Relaxed surfaces of Nb2ZnMg6 (P4/nmm)

Miller indices refer to the conventional cell with roughly a = 3.2 Å, c = 35.6 Å. A slab's termination, or an adsorbate's site, needn't be the most stable one. Unless it was free, the lattice is the bulk crystal's, which may come from another functional.

A (001) slab (12 Mg, 4 Nb and 2 Zn atoms), relaxed in r2SCAN+rVV10 with the first 12 atoms held:
18
Lattice="3.2749 0 0 0 3.2749 0 0 0 47.3374" pbc="T T F"
Mg 2.456 2.456 13.767
Mg 0.819 0.819 15.898
Mg 2.456 2.456 18.03
Mg 0.819 0.819 20.163
Mg 2.456 2.456 22.333
Zn 0.819 0.819 23.994
Nb 2.456 2.456 25.5
Nb 0.819 0.819 27.132
Nb 2.456 2.456 28.714
Nb 0.819 0.819 30.345
Zn 2.456 2.456 31.851
Mg 0.819 0.819 33.512
Mg 0.819 0.819 7.502
Mg 2.456 2.456 9.565
Mg 0.819 0.819 11.65
Mg 2.456 2.456 35.671
Mg 0.819 0.819 37.768
Mg 2.456 2.456 39.853

A (001) slab (12 Mg, 4 Nb and 2 Zn atoms), relaxed in r2SCAN+rVV10 with the first 12 atoms held:
18
Lattice="3.2749 0 0 0 3.2749 0 0 0 47.3408" pbc="T T F"
Mg 0.819 0.819 13.771
Mg 2.456 2.456 15.903
Mg 0.819 0.819 18.036
Mg 2.456 2.456 20.206
Zn 0.819 0.819 21.867
Nb 2.456 2.456 23.373
Nb 0.819 0.819 25.004
Nb 2.456 2.456 26.586
Nb 0.819 0.819 28.218
Zn 2.456 2.456 29.724
Mg 0.819 0.819 31.385
Mg 2.456 2.456 33.555
Mg 2.456 2.456 7.468
Mg 0.819 0.819 9.546
Mg 2.456 2.456 11.642
Mg 0.819 0.819 35.68
Mg 2.456 2.456 37.782
Mg 0.819 0.819 39.872
